Relaxed structures: Fm-3m Li2Te(111) on F-43m GaAs(110)

5 cells of Li2Te(111) on 4 of GaAs(110), with [1-21] along [1-10]; the film is strained by +0.6% and −1.4% in the plane and +0.3% along its normal. The learned potential PET-MAD placed the film on the substrate, for up to three pairs of terminations. DFT then relaxed up to 6 Å on each side of the interface, with the rest of the substrate held and the rest of the film rigid, and the same atoms of each slab alone.

The interface (48 As, 48 Ga, 50 Li and 25 Te atoms), relaxed in r2SCAN+rVV10:
171
Lattice="-7.9899 0 0 -3.9949 -11.2994 0 0 0 56" pbc="T T F"
As -7.998 -10.071 7.429
As -4.003 -10.071 7.429
As -7.998 -4.421 7.429
As -4.003 -4.421 7.429
Ga -9.995 -8.879 8.098
Ga -6 -8.879 8.098
Ga -6 -3.229 8.098
Ga -2.005 -3.229 8.098
Ga -7.991 -11.285 9.582
Ga -3.996 -11.285 9.582
Ga -7.991 -5.635 9.582
Ga -3.996 -5.635 9.582
As -9.99 -7.053 9.682
As -5.995 -7.053 9.682
As -5.995 -1.403 9.682
As -2 -1.403 9.682
As -7.991 -9.912 11.648
As -3.996 -9.912 11.648
As -7.991 -4.263 11.648
As -3.996 -4.263 11.648
Ga -9.988 -8.489 11.68
Ga -5.992 -8.489 11.68
Ga -5.992 -2.839 11.68
Ga -1.998 -2.839 11.68
As -9.987 -7.062 13.661
As -5.992 -7.062 13.661
Ga -7.99 -5.65 13.661
Ga -3.995 -5.65 13.661
As -5.992 -1.412 13.661
As -1.998 -1.412 13.661
Ga -3.995 0 13.661
Ga 0 0 13.661
As -7.99 -9.887 15.659
As -3.995 -9.887 15.659
Ga -9.987 -8.475 15.659
Ga -5.992 -8.475 15.659
As -7.99 -4.237 15.659
As -3.995 -4.237 15.659
Ga -5.992 -2.825 15.659
Ga -1.998 -2.825 15.659
As -9.987 -7.062 17.656
As -5.992 -7.062 17.656
Ga -7.99 -5.65 17.656
Ga -3.995 -5.65 17.656
As -5.992 -1.412 17.656
As -1.998 -1.412 17.656
Ga -3.995 0 17.656
Ga 0 0 17.656
As -7.99 -9.887 19.654
As -3.995 -9.887 19.654
Ga -9.987 -8.475 19.654
Ga -5.992 -8.475 19.654
As -7.99 -4.237 19.654
As -3.995 -4.237 19.654
Ga -5.992 -2.825 19.654
Ga -1.998 -2.825 19.654
As -9.987 -7.062 21.651
As -5.992 -7.062 21.651
Ga -7.99 -5.65 21.651
Ga -3.995 -5.65 21.651
As -5.992 -1.412 21.651
As -1.998 -1.412 21.651
Ga -3.995 0 21.651
Ga 0 0 21.651
As -7.99 -9.887 23.649
As -3.995 -9.887 23.649
Ga -9.987 -8.475 23.649
Ga -5.992 -8.475 23.649
As -7.99 -4.237 23.649
As -3.995 -4.237 23.649
Ga -5.992 -2.825 23.649
Ga -1.998 -2.825 23.649
Ga -7.983 -5.671 25.624
Ga -4.004 -5.667 25.629
As -6.003 -1.405 25.639
As -1.992 -1.409 25.638
Ga -3.998 -0.011 25.624
Ga -3.998 -11.276 25.683
As -9.991 -7.079 25.658
As -5.991 -7.096 25.655
As -8 -9.89 27.636
As -7.978 -4.202 27.599
As -4.012 -4.205 27.609
Ga -1.998 -2.819 27.635
Ga -10.005 -8.483 27.677
Ga -5.984 -8.487 27.686
Ga -5.995 -2.759 27.674
As -3.993 -9.918 27.752
Ga -8.031 -5.966 29.222
Ga -3.999 -5.979 29.244
Ga -4.014 -0.412 29.219
As -2.018 -1.614 29.729
Ga -8.01 -0.223 29.661
As -10.006 -7.226 29.792
As -6.024 -7.18 29.754
As -5.996 -1.634 29.852
Li -5.527 -3.704 31.915
Li -5.612 -8.351 32.003
Li -9.406 -10.8 32.178
Li -9.534 -6.313 32.225
Li -1.655 -1.88 32.2
Te -4.17 -10.722 32.439
Te -4.201 -6.112 32.937
Te -8.154 -4.033 32.866
Te -8.156 -8.543 33.035
Te -4.164 -1.687 33.205
Li -10.848 -8.462 33.782
Li -6.846 -1.751 33.85
Li -6.806 -10.737 33.901
Li -6.816 -6.226 33.9
Li -2.829 -3.977 33.957
Li -4.188 -6.208 35.734
Li -8.168 -4.015 35.703
Li -8.165 -8.51 35.765
Li -4.166 -10.763 35.856
Li -4.166 -1.725 35.878
Te -6.791 -10.755 36.725
Te -10.84 -8.51 36.656
Te -6.827 -6.242 36.724
Te -6.856 -1.719 36.688
Te -2.816 -3.994 36.751
Li -9.477 -10.764 37.645
Li -5.482 -8.504 37.645
Li -9.477 -6.244 37.645
Li -5.482 -3.984 37.645
Li -1.487 -1.724 37.645
Li -6.823 -10.763 39.517
Li -10.818 -8.503 39.517
Li -6.823 -6.244 39.517
Li -2.828 -3.984 39.517
Li -6.823 -1.724 39.517
Te -9.481 -10.764 40.458
Te -5.486 -8.504 40.458
Te -9.481 -6.244 40.458
Te -5.486 -3.984 40.458
Te -1.491 -1.724 40.458
Li -4.151 -10.764 41.399
Li -8.146 -8.504 41.399
Li -4.151 -6.244 41.399
Li -8.146 -3.984 41.399
Li -4.151 -1.724 41.399
Li -9.486 -10.763 43.272
Li -5.491 -8.503 43.272
Li -9.486 -6.244 43.272
Li -5.491 -3.984 43.272
Li -1.496 -1.724 43.272
Te -4.155 -10.764 44.213
Te -8.15 -8.504 44.213
Te -4.155 -6.244 44.213
Te -8.15 -3.984 44.213
Te -4.155 -1.724 44.213
Li -6.809 -10.765 45.154
Li -10.804 -8.505 45.154
Li -6.809 -6.245 45.154
Li -2.814 -3.985 45.154
Li -6.809 -1.726 45.154
Li -4.147 -10.761 46.996
Li -8.142 -8.501 46.996
Li -4.147 -6.242 46.996
Li -8.142 -3.982 46.996
Li -4.147 -1.722 46.996
Te -6.807 -10.766 47.968
Te -10.802 -8.506 47.968
Te -6.807 -6.246 47.968
Te -2.812 -3.986 47.968
Te -6.807 -1.727 47.968
Li -9.458 -10.765 48.643
Li -5.463 -8.505 48.643
Li -9.458 -6.245 48.643
Li -5.463 -3.985 48.643
Li -1.468 -1.725 48.643

The strained slab of Fm-3m Li2Te(111) alone (50 Li and 25 Te atoms), relaxed in r2SCAN+rVV10:
75
Lattice="-7.9899 0 0 -3.9949 -11.2994 0 0 0 30.24" pbc="T T F"
Li -9.509 -10.778 6.951
Li -5.514 -8.518 6.951
Li -9.509 -6.258 6.951
Li -5.514 -3.998 6.951
Li -1.519 -1.738 6.951
Te -4.17 -10.779 7.628
Te -8.165 -8.519 7.628
Te -4.17 -6.26 7.628
Te -8.165 -4 7.628
Te -4.17 -1.74 7.628
Li -6.826 -10.781 8.599
Li -10.821 -8.521 8.599
Li -6.826 -6.261 8.599
Li -2.831 -4.002 8.599
Li -6.826 -1.742 8.599
Li -4.178 -10.78 10.436
Li -8.173 -8.52 10.436
Li -4.178 -6.26 10.436
Li -8.173 -4 10.436
Li -4.178 -1.74 10.436
Te -6.83 -10.781 11.385
Te -10.825 -8.521 11.385
Te -6.83 -6.261 11.385
Te -2.835 -4.001 11.385
Te -6.83 -1.742 11.385
Li -9.483 -10.782 12.291
Li -5.488 -8.522 12.291
Li -9.483 -6.262 12.291
Li -5.488 -4.002 12.291
Li -1.493 -1.742 12.291
Li -6.828 -10.782 14.163
Li -10.823 -8.522 14.163
Li -6.828 -6.262 14.163
Li -2.833 -4.002 14.163
Li -6.828 -1.742 14.163
Te -9.487 -10.782 15.104
Te -5.492 -8.522 15.104
Te -9.487 -6.263 15.104
Te -5.492 -4.003 15.104
Te -1.497 -1.743 15.104
Li -4.156 -10.782 16.045
Li -8.151 -8.522 16.045
Li -4.156 -6.262 16.045
Li -8.151 -4.002 16.045
Li -4.156 -1.742 16.045
Li -9.492 -10.782 17.918
Li -5.497 -8.522 17.918
Li -9.492 -6.262 17.918
Li -5.497 -4.002 17.918
Li -1.502 -1.742 17.918
Te -4.16 -10.782 18.859
Te -8.155 -8.522 18.859
Te -4.16 -6.263 18.859
Te -8.155 -4.003 18.859
Te -4.16 -1.743 18.859
Li -6.815 -10.784 19.8
Li -10.81 -8.524 19.8
Li -6.815 -6.264 19.8
Li -2.82 -4.004 19.8
Li -6.815 -1.744 19.8
Li -4.152 -10.78 21.643
Li -8.148 -8.52 21.643
Li -4.152 -6.26 21.643
Li -8.148 -4 21.643
Li -4.153 -1.74 21.643
Te -6.812 -10.784 22.614
Te -10.807 -8.525 22.614
Te -6.812 -6.265 22.614
Te -2.817 -4.005 22.614
Te -6.812 -1.745 22.614
Li -9.463 -10.783 23.289
Li -5.468 -8.523 23.289
Li -9.463 -6.263 23.289
Li -5.468 -4.003 23.289
Li -1.473 -1.744 23.289
